Relaxed structures from a DFT study of a neutral Te atom on P's site in clean InP(001)-2×4 with mixed dimers

They can include metastable forms and reference structures, such as a clean host or a free molecule. Learned potentials proposed many of the starting structures, and made any amorphous part.

A slab (H24In82P81Te, net moment 1 μB), relaxed in r2SCAN+rVV10 with the first 56 atoms held:
188
Lattice="16.6476 0 0 0 16.6476 0 0 0 27.5" pbc="T T F"
H 0.994 0 6
H 3.168 0 6
H 7.33 0 6
H 9.317 0 6
H 11.492 0 6
H 15.654 0 6
H 3.168 4.162 6
H 5.155 4.162 6
H 7.33 4.162 6
H 11.492 4.162 6
H 13.479 4.162 6
H 15.654 4.162 6
H 0.994 8.324 6
H 3.168 8.324 6
H 7.33 8.324 6
H 9.317 8.324 6
H 11.492 8.324 6
H 15.654 8.324 6
H 3.168 12.486 6
H 5.155 12.486 6
H 7.33 12.486 6
H 11.492 12.486 6
H 13.479 12.486 6
H 15.654 12.486 6
P 2.081 0 6.929
P 6.243 0 6.929
P 10.405 0 6.929
P 14.567 0 6.929
P 2.081 4.162 6.929
P 6.243 4.162 6.929
P 10.405 4.162 6.929
P 14.567 4.162 6.929
P 2.081 8.324 6.929
P 6.243 8.324 6.929
P 10.405 8.324 6.929
P 14.567 8.324 6.929
P 2.081 12.486 6.929
P 6.243 12.486 6.929
P 10.405 12.486 6.929
P 14.567 12.486 6.929
In 2.081 2.081 8.4
In 6.243 2.081 8.4
In 10.405 2.081 8.4
In 14.567 2.081 8.4
In 2.081 6.243 8.4
In 6.243 6.243 8.4
In 10.405 6.243 8.4
In 14.567 6.243 8.4
In 2.081 10.405 8.4
In 6.243 10.405 8.4
In 10.405 10.405 8.4
In 14.567 10.405 8.4
In 2.081 14.567 8.4
In 6.243 14.567 8.4
In 10.405 14.567 8.4
In 14.567 14.567 8.4
P 4.174 2.043 9.879
P 12.514 2.045 9.879
P 0.019 2.092 9.866
P 8.347 2.095 9.862
P 0.021 6.213 9.869
P 8.344 6.212 9.87
P 4.176 6.277 9.877
P 12.512 6.276 9.881
P 0.018 10.443 9.866
P 4.174 10.372 9.878
P 8.347 10.45 9.863
P 12.514 10.37 9.878
P 0.021 14.543 9.868
P 8.343 14.54 9.869
P 4.176 14.607 9.88
P 12.512 14.605 9.88
In 0.077 4.146 11.348
In 8.443 4.144 11.349
In 4.18 4.162 11.31
In 12.558 4.157 11.321
In 0.02 8.333 11.3
In 8.393 8.339 11.29
In 4.183 12.49 11.318
In 12.556 12.488 11.316
In 0.045 16.64 11.334
In 8.368 16.642 11.326
In 4.229 0.002 11.41
In 12.605 0.002 11.404
In 4.23 8.321 11.387
In 12.603 8.325 11.397
In 0.09 12.495 11.367
In 8.422 12.496 11.376
P 6.3 4.117 12.741
P 6.318 0.009 12.843
P 10.466 0.005 12.795
P 2.124 4.134 12.837
P 10.504 4.156 12.819
P 14.649 4.162 12.815
P 2.094 8.347 12.809
P 10.467 8.327 12.793
P 6.335 8.364 12.803
P 2.136 12.501 12.849
P 6.285 12.49 12.767
P 10.505 12.487 12.816
P 14.646 12.494 12.81
P 2.109 16.644 12.849
P 14.672 8.312 12.882
P 14.676 16.642 12.887
In 6.521 6.219 14.109
In 1.882 6.244 14.214
In 6.329 2.095 14.311
In 10.461 2.075 14.29
In 14.692 2.104 14.331
In 10.516 6.245 14.268
In 14.658 6.209 14.346
In 2.066 10.423 14.314
In 6.335 10.446 14.283
In 10.466 10.407 14.276
In 14.676 10.432 14.31
In 6.291 14.547 14.274
In 14.687 14.539 14.349
In 10.49 14.574 14.273
In 2.072 2.071 14.352
In 2.098 14.566 14.356
P 4.207 2.059 15.73
P 12.57 2.098 15.721
P 8.438 6.211 15.722
P 12.567 10.424 15.72
P 4.202 10.478 15.689
P 12.571 14.547 15.75
P 8.39 14.554 15.692
P 8.396 2.109 15.773
Te 4.225 6.159 15.794
P 12.568 6.208 15.767
P 8.396 10.458 15.754
P 4.215 14.554 15.752
P 0.058 2.083 15.914
P 0.025 6.224 15.943
P 0.052 10.422 15.88
P 0.067 14.553 15.921
In 8.386 8.324 17.137
In 12.606 0.016 17.165
In 12.592 8.337 17.155
In 4.236 12.497 17.249
In 12.526 12.471 17.238
In 4.196 16.645 17.21
In 8.371 16.621 17.183
In 12.524 4.123 17.258
In 8.369 4.177 17.282
In 4.175 8.559 17.296
In 8.39 12.549 17.252
In 0.058 8.357 17.402
In 0.066 12.473 17.441
In 0.098 16.641 17.442
In 4.227 3.82 17.535
In 0.095 4.129 17.48
P 10.482 8.249 18.561
P 6.307 8.274 18.597
P 6.296 16.599 18.612
P 10.496 16.579 18.569
P 6.332 12.54 18.745
P 10.441 12.529 18.743
P 6.373 4.151 18.841
P 10.436 4.186 18.759
P 2.227 0.112 18.881
P 14.581 0.055 18.865
P 14.559 4.09 18.898
P 2.169 8.432 18.916
P 14.57 8.374 18.863
P 2.212 12.435 18.901
P 14.557 12.431 18.892
P 2.169 4.044 19.031
In 3.195 6.249 19.805
In 13.537 6.239 19.841
In 3.198 14.616 19.836
In 13.53 14.587 19.852
In 13.325 10.389 20.022
In 10.251 1.987 20.085
In 13.313 2.047 20.079
In 10.32 10.327 20.054
In 3.456 10.448 20.126
In 6.528 10.361 20.068
In 6.298 1.963 20.255
In 5.998 6.277 20.332
In 10.721 6.273 20.324
In 6.009 14.614 20.34
In 10.71 14.609 20.334
In 3.193 1.994 20.647
In 8.367 7.436 21.361
In 8.359 15.763 21.392
P 8.42 9.974 21.733
P 8.384 1.63 21.768

A slab (H24In82P81Te, net moment 1 μB), relaxed in r2SCAN+rVV10 with the first 56 atoms held:
188
Lattice="16.6476 0 0 0 16.6476 0 0 0 27.5" pbc="T T F"
H 0.994 0 6
H 3.168 0 6
H 7.33 0 6
H 9.317 0 6
H 11.492 0 6
H 15.654 0 6
H 3.168 4.162 6
H 5.155 4.162 6
H 7.33 4.162 6
H 11.492 4.162 6
H 13.479 4.162 6
H 15.654 4.162 6
H 0.994 8.324 6
H 3.168 8.324 6
H 7.33 8.324 6
H 9.317 8.324 6
H 11.492 8.324 6
H 15.654 8.324 6
H 3.168 12.486 6
H 5.155 12.486 6
H 7.33 12.486 6
H 11.492 12.486 6
H 13.479 12.486 6
H 15.654 12.486 6
P 2.081 0 6.929
P 6.243 0 6.929
P 10.405 0 6.929
P 14.567 0 6.929
P 2.081 4.162 6.929
P 6.243 4.162 6.929
P 10.405 4.162 6.929
P 14.567 4.162 6.929
P 2.081 8.324 6.929
P 6.243 8.324 6.929
P 10.405 8.324 6.929
P 14.567 8.324 6.929
P 2.081 12.486 6.929
P 6.243 12.486 6.929
P 10.405 12.486 6.929
P 14.567 12.486 6.929
In 2.081 2.081 8.4
In 6.243 2.081 8.4
In 10.405 2.081 8.4
In 14.567 2.081 8.4
In 2.081 6.243 8.4
In 6.243 6.243 8.4
In 10.405 6.243 8.4
In 14.567 6.243 8.4
In 2.081 10.405 8.4
In 6.243 10.405 8.4
In 10.405 10.405 8.4
In 14.567 10.405 8.4
In 2.081 14.567 8.4
In 6.243 14.567 8.4
In 10.405 14.567 8.4
In 14.567 14.567 8.4
P 4.177 2.034 9.87
P 12.511 2.033 9.871
P 0.021 2.101 9.871
P 8.344 2.112 9.871
P 0.02 6.215 9.867
P 8.344 6.214 9.87
P 4.177 6.279 9.879
P 12.513 6.278 9.88
P 0.021 10.434 9.871
P 4.177 10.379 9.87
P 8.344 10.434 9.871
P 12.511 10.38 9.871
P 0.02 14.54 9.872
P 8.344 14.538 9.87
P 4.176 14.603 9.88
P 12.513 14.602 9.881
In 8.371 0 11.318
In 4.206 4.147 11.297
In 12.53 4.146 11.297
In 0.043 8.321 11.309
In 8.371 8.323 11.317
In 4.186 12.488 11.32
In 12.553 12.488 11.323
In 0.044 16.643 11.329
In 4.234 -0.001 11.404
In 0.093 4.162 11.351
In 8.419 4.163 11.374
In 4.257 8.339 11.381
In 12.582 8.339 11.382
In 0.092 12.487 11.369
In 8.42 12.488 11.374
In 12.601 16.645 11.405
P 6.322 0.009 12.838
P 10.465 0.01 12.795
P 2.15 4.127 12.823
P 14.635 4.122 12.779
P 6.287 4.163 12.776
P 10.499 4.161 12.821
P 6.324 8.326 12.841
P 10.463 8.328 12.797
P 2.123 8.352 12.807
P 6.285 12.482 12.771
P 10.501 12.48 12.819
P 14.647 12.483 12.813
P 2.111 16.641 12.84
P 14.665 8.352 12.854
P 2.138 12.486 12.853
P 14.675 16.645 12.885
In 2.29 6.239 14.196
In 14.486 6.211 14.193
In 2.106 2.069 14.337
In 6.329 2.108 14.284
In 10.465 2.081 14.292
In 14.659 2.096 14.346
In 6.318 6.222 14.279
In 10.468 6.248 14.277
In 2.105 10.414 14.335
In 6.328 10.429 14.283
In 10.463 10.402 14.29
In 14.658 10.439 14.345
In 6.291 14.546 14.263
In 14.679 14.536 14.335
In 2.106 14.56 14.339
In 10.493 14.572 14.263
P 4.221 2.102 15.727
P 12.557 2.122 15.749
P 8.393 6.225 15.718
P 4.219 10.429 15.725
P 12.556 10.401 15.746
P 4.214 14.541 15.75
P 12.573 14.542 15.745
P 8.391 14.55 15.678
P 8.393 2.131 15.764
P 4.246 6.221 15.777
P 12.535 6.216 15.772
P 8.391 10.442 15.762
P 0.065 2.053 15.887
P 0.064 10.454 15.885
P 0.069 14.548 15.897
Te 0.066 6.224 15.992
In 8.393 16.628 17.136
In 4.197 0.012 17.159
In 12.598 0.013 17.154
In 8.399 8.311 17.174
In 12.609 8.313 17.213
In 4.192 8.356 17.173
In 4.246 12.468 17.249
In 8.397 12.542 17.237
In 12.53 12.464 17.237
In 4.243 4.127 17.263
In 8.413 4.212 17.279
In 12.545 4.163 17.303
In 0.074 12.502 17.445
In 0.065 16.622 17.4
In 0.04 3.86 17.696
In 0.027 8.615 17.656
P 6.289 8.25 18.587
P 10.492 8.251 18.601
P 6.302 16.578 18.567
P 10.488 16.58 18.556
P 6.346 12.532 18.735
P 10.442 12.539 18.731
P 6.338 4.217 18.755
P 10.451 4.227 18.785
P 14.58 0.042 18.861
P 2.211 0.057 18.857
P 14.516 8.333 18.948
P 2.248 8.406 18.913
P 2.223 12.422 18.908
P 14.565 12.422 18.891
P 2.262 4.075 18.968
P 14.509 4.116 18.98
In 3.244 14.58 19.843
In 13.546 14.568 19.845
In 3.281 6.26 19.923
In 13.33 2.041 20.041
In 13.328 10.382 20.037
In 3.502 2.018 20.082
In 6.518 2.008 20.052
In 10.346 2.004 20.067
In 6.534 10.336 20.055
In 3.508 10.414 20.087
In 10.346 10.352 20.072
In 6.058 14.604 20.327
In 10.737 14.607 20.31
In 6.142 6.29 20.388
In 10.929 6.291 20.359
In 13.868 6.238 20.484
In 8.556 7.449 21.363
In 8.405 15.768 21.367
P 8.417 1.651 21.719
P 8.425 9.994 21.724

A slab (H24In82P81Te, net moment 1 μB), relaxed in r2SCAN+rVV10 with the first 56 atoms held:
188
Lattice="16.6476 0 0 0 16.6476 0 0 0 27.5" pbc="T T F"
H 0.994 0 6
H 3.168 0 6
H 7.33 0 6
H 9.317 0 6
H 11.492 0 6
H 15.654 0 6
H 3.168 4.162 6
H 5.155 4.162 6
H 7.33 4.162 6
H 11.492 4.162 6
H 13.479 4.162 6
H 15.654 4.162 6
H 0.994 8.324 6
H 3.168 8.324 6
H 7.33 8.324 6
H 9.317 8.324 6
H 11.492 8.324 6
H 15.654 8.324 6
H 3.168 12.486 6
H 5.155 12.486 6
H 7.33 12.486 6
H 11.492 12.486 6
H 13.479 12.486 6
H 15.654 12.486 6
P 2.081 0 6.929
P 6.243 0 6.929
P 10.405 0 6.929
P 14.567 0 6.929
P 2.081 4.162 6.929
P 6.243 4.162 6.929
P 10.405 4.162 6.929
P 14.567 4.162 6.929
P 2.081 8.324 6.929
P 6.243 8.324 6.929
P 10.405 8.324 6.929
P 14.567 8.324 6.929
P 2.081 12.486 6.929
P 6.243 12.486 6.929
P 10.405 12.486 6.929
P 14.567 12.486 6.929
In 2.081 2.081 8.4
In 6.243 2.081 8.4
In 10.405 2.081 8.4
In 14.567 2.081 8.4
In 2.081 6.243 8.4
In 6.243 6.243 8.4
In 10.405 6.243 8.4
In 14.567 6.243 8.4
In 2.081 10.405 8.4
In 6.243 10.405 8.4
In 10.405 10.405 8.4
In 14.567 10.405 8.4
In 2.081 14.567 8.4
In 6.243 14.567 8.4
In 10.405 14.567 8.4
In 14.567 14.567 8.4
P 4.175 2.04 9.877
P 12.513 2.044 9.877
P 0.021 2.103 9.873
P 8.343 2.109 9.871
P 0.021 6.218 9.872
P 4.173 6.244 9.873
P 8.347 6.18 9.864
P 12.511 6.284 9.884
P 0.022 10.428 9.876
P 4.171 10.404 9.872
P 12.513 10.367 9.882
P 8.347 10.471 9.865
P 0.021 14.54 9.868
P 8.343 14.54 9.869
P 4.177 14.603 9.88
P 12.512 14.602 9.88
In 8.588 8.325 11.186
In 8.373 -0.002 11.326
In 4.163 4.136 11.342
In 12.563 4.159 11.316
In 0.011 8.32 11.334
In 4.013 8.325 11.293
In 4.163 12.507 11.348
In 12.564 12.487 11.322
In 0.044 16.642 11.332
In 4.223 -0.001 11.41
In 12.604 0 11.404
In 8.435 4.141 11.398
In 0.087 4.16 11.367
In 12.636 8.328 11.411
In 0.088 12.49 11.369
In 8.433 12.512 11.401
P 6.318 0.002 12.834
P 10.467 0.005 12.797
P 6.283 4.106 12.771
P 10.515 4.148 12.824
P 14.646 4.167 12.814
P 10.512 8.333 12.825
P 6.284 12.539 12.776
P 10.513 12.495 12.826
P 14.65 12.489 12.818
P 2.107 16.633 12.846
P 2.125 4.158 12.864
P 2.052 8.315 12.882
Te 6.327 8.335 12.896
P 14.676 8.32 12.912
P 2.124 12.499 12.867
P 14.673 16.638 12.884
In 2.086 2.069 14.332
In 6.315 2.066 14.31
In 10.462 2.069 14.301
In 14.683 2.104 14.321
In 10.496 6.226 14.279
In 2.071 10.429 14.347
In 10.464 10.429 14.304
In 14.697 10.442 14.346
In 6.279 14.585 14.309
In 10.489 14.581 14.29
In 2.086 6.213 14.372
In 14.685 6.205 14.361
In 14.687 14.538 14.354
In 2.101 14.568 14.376
In 6.275 5.963 14.476
In 6.311 10.697 14.5
P 4.201 2.098 15.733
P 12.57 2.1 15.729
P 8.425 6.211 15.744
P 12.571 10.432 15.731
P 8.392 14.542 15.709
P 8.391 2.12 15.772
P 4.167 6.215 15.828
P 12.568 6.221 15.762
P 4.163 10.45 15.785
P 8.429 10.474 15.83
P 4.207 14.517 15.788
P 12.572 14.539 15.758
P 0.058 2.092 15.887
P 0.059 6.223 15.935
P 0.062 10.421 15.921
P 0.063 14.549 15.927
In 4.184 0.006 17.17
In 12.601 0.011 17.166
In 8.358 8.31 17.203
In 12.601 8.346 17.17
In 4.192 8.37 17.24
In 8.389 16.624 17.164
In 4.208 4.113 17.295
In 12.525 4.141 17.254
In 8.407 4.19 17.299
In 12.531 12.466 17.266
In 8.386 12.57 17.337
In 0.063 0.013 17.404
In 0.092 8.326 17.44
In 4.204 12.459 17.358
In 0.065 4.135 17.458
In 0.096 12.484 17.489
P 6.291 8.28 18.622
P 10.491 8.265 18.571
P 6.29 16.58 18.58
P 10.495 16.572 18.576
P 6.327 4.208 18.755
P 10.455 4.204 18.778
P 6.326 12.502 18.792
P 10.459 12.537 18.788
P 2.199 0.069 18.859
P 14.578 0.055 18.867
P 2.191 4.085 18.944
P 14.552 4.106 18.904
P 2.212 8.431 18.89
P 14.576 8.385 18.863
P 14.561 12.421 18.904
P 2.2 12.4 18.977
In 3.19 6.28 19.834
In 13.527 6.269 19.856
In 3.186 14.575 19.858
In 13.549 14.572 19.861
In 13.325 2.057 20.044
In 3.456 2.047 20.08
In 6.495 2.01 20.061
In 10.313 1.995 20.076
In 10.242 10.327 20.084
In 13.311 10.381 20.087
In 6.264 10.328 20.224
In 6.001 6.286 20.345
In 6.006 14.596 20.326
In 10.705 6.304 20.352
In 10.738 14.618 20.367
In 3.194 10.377 20.575
In 8.34 7.469 21.386
In 8.355 15.754 21.374
P 8.395 1.646 21.728
P 8.356 9.987 21.744

A slab (H24In82P81Te, net moment 1 μB), relaxed in r2SCAN+rVV10 with the first 56 atoms held:
188
Lattice="16.6476 0 0 0 16.6476 0 0 0 27.5" pbc="T T F"
H 0.994 0 6
H 3.168 0 6
H 7.33 0 6
H 9.317 0 6
H 11.492 0 6
H 15.654 0 6
H 3.168 4.162 6
H 5.155 4.162 6
H 7.33 4.162 6
H 11.492 4.162 6
H 13.479 4.162 6
H 15.654 4.162 6
H 0.994 8.324 6
H 3.168 8.324 6
H 7.33 8.324 6
H 9.317 8.324 6
H 11.492 8.324 6
H 15.654 8.324 6
H 3.168 12.486 6
H 5.155 12.486 6
H 7.33 12.486 6
H 11.492 12.486 6
H 13.479 12.486 6
H 15.654 12.486 6
P 2.081 0 6.929
P 6.243 0 6.929
P 10.405 0 6.929
P 14.567 0 6.929
P 2.081 4.162 6.929
P 6.243 4.162 6.929
P 10.405 4.162 6.929
P 14.567 4.162 6.929
P 2.081 8.324 6.929
P 6.243 8.324 6.929
P 10.405 8.324 6.929
P 14.567 8.324 6.929
P 2.081 12.486 6.929
P 6.243 12.486 6.929
P 10.405 12.486 6.929
P 14.567 12.486 6.929
In 2.081 2.081 8.4
In 6.243 2.081 8.4
In 10.405 2.081 8.4
In 14.567 2.081 8.4
In 2.081 6.243 8.4
In 6.243 6.243 8.4
In 10.405 6.243 8.4
In 14.567 6.243 8.4
In 2.081 10.405 8.4
In 6.243 10.405 8.4
In 10.405 10.405 8.4
In 14.567 10.405 8.4
In 2.081 14.567 8.4
In 6.243 14.567 8.4
In 10.405 14.567 8.4
In 14.567 14.567 8.4
P 4.174 2.042 9.878
P 12.515 2.043 9.877
P 0.022 2.103 9.874
P 8.344 2.109 9.871
P 0.017 6.177 9.86
P 4.181 6.247 9.871
P 8.344 6.217 9.874
P 12.514 6.283 9.884
P 4.178 10.403 9.869
P 8.344 10.432 9.875
P 12.516 10.368 9.882
P 0.017 10.469 9.863
P 0.021 14.541 9.869
P 8.344 14.539 9.869
P 4.176 14.603 9.879
P 12.513 14.602 9.88
In 16.47 8.321 11.19
In 4.204 4.138 11.343
In 12.548 4.158 11.317
In 4.466 8.327 11.273
In 8.407 8.323 11.328
In 4.203 12.506 11.347
In 12.549 12.487 11.323
In 0.042 16.642 11.334
In 8.371 16.646 11.324
In 4.238 0 11.409
In 12.601 0 11.405
In 0.078 4.14 11.393
In 8.426 4.161 11.375
In 12.572 8.328 11.413
In 0.078 12.511 11.395
In 8.424 12.491 11.376
P 6.322 0.001 12.843
P 10.467 0.004 12.797
P 6.297 4.15 12.783
P 10.503 4.158 12.821
P 14.635 4.157 12.819
P 10.467 8.332 12.824
P 6.297 12.494 12.784
P 10.501 12.484 12.823
P 14.638 12.499 12.824
P 2.112 16.634 12.837
P 2.14 4.119 12.857
Te 2.112 8.315 12.884
P 6.38 8.329 12.88
P 14.634 8.319 12.913
P 2.138 12.541 12.86
P 14.673 16.637 12.885
In 2.093 2.042 14.342
In 6.319 2.093 14.299
In 10.459 2.076 14.29
In 14.68 2.096 14.332
In 6.295 6.197 14.29
In 10.487 6.238 14.286
In 10.455 10.416 14.309
In 6.328 10.455 14.307
In 14.688 10.452 14.342
In 6.286 14.554 14.297
In 10.487 14.573 14.279
In 14.675 6.192 14.359
In 14.684 14.545 14.367
In 2.107 14.598 14.385
In 2.087 10.659 14.541
In 2.102 5.984 14.563
P 4.213 2.096 15.735
P 12.565 2.101 15.73
P 8.392 6.225 15.706
P 12.57 10.431 15.731
P 8.393 14.54 15.702
P 8.391 2.12 15.766
P 4.254 6.221 15.826
P 12.568 6.221 15.765
P 4.25 10.444 15.784
P 8.39 10.453 15.784
P 4.218 14.516 15.786
P 12.567 14.537 15.761
P 0.059 2.088 15.893
P 0.065 14.55 15.934
P 0.019 6.202 15.982
P 0.02 10.436 15.969
In 4.197 0.003 17.169
In 12.594 0.011 17.166
In 8.366 8.309 17.178
In 12.604 8.348 17.174
In 4.182 8.369 17.245
In 8.385 16.622 17.153
In 4.266 4.117 17.289
In 12.525 4.14 17.257
In 8.393 4.21 17.261
In 8.373 12.54 17.293
In 12.534 12.464 17.269
In 0.059 0.012 17.415
In 4.261 12.456 17.353
In 0.046 4.105 17.497
In 0.1 8.323 17.476
In 0.081 12.509 17.529
P 6.298 8.277 18.612
P 10.49 8.265 18.568
P 6.296 16.577 18.585
P 10.486 16.575 18.571
P 6.353 4.205 18.772
P 10.44 4.209 18.758
P 6.354 12.509 18.809
P 10.444 12.526 18.763
P 2.205 0.063 18.858
P 14.569 0.055 18.873
P 2.217 4.086 18.917
P 14.537 4.096 18.928
P 2.218 8.431 18.909
P 14.573 8.385 18.873
P 14.549 12.43 18.926
P 2.227 12.389 18.951
In 3.2 6.272 19.836
In 3.195 14.566 19.847
In 13.519 6.269 19.864
In 13.527 14.58 19.869
In 3.467 2.046 20.06
In 6.495 2.005 20.07
In 10.294 2.002 20.063
In 13.304 2.047 20.054
In 10.222 10.328 20.072
In 13.303 10.381 20.108
In 6.272 10.321 20.215
In 6.008 6.291 20.342
In 10.694 6.299 20.342
In 6.007 14.601 20.339
In 10.711 14.609 20.346
In 3.204 10.388 20.591
In 8.341 7.471 21.39
In 8.351 15.759 21.383
P 8.397 1.649 21.737
P 8.353 9.988 21.747
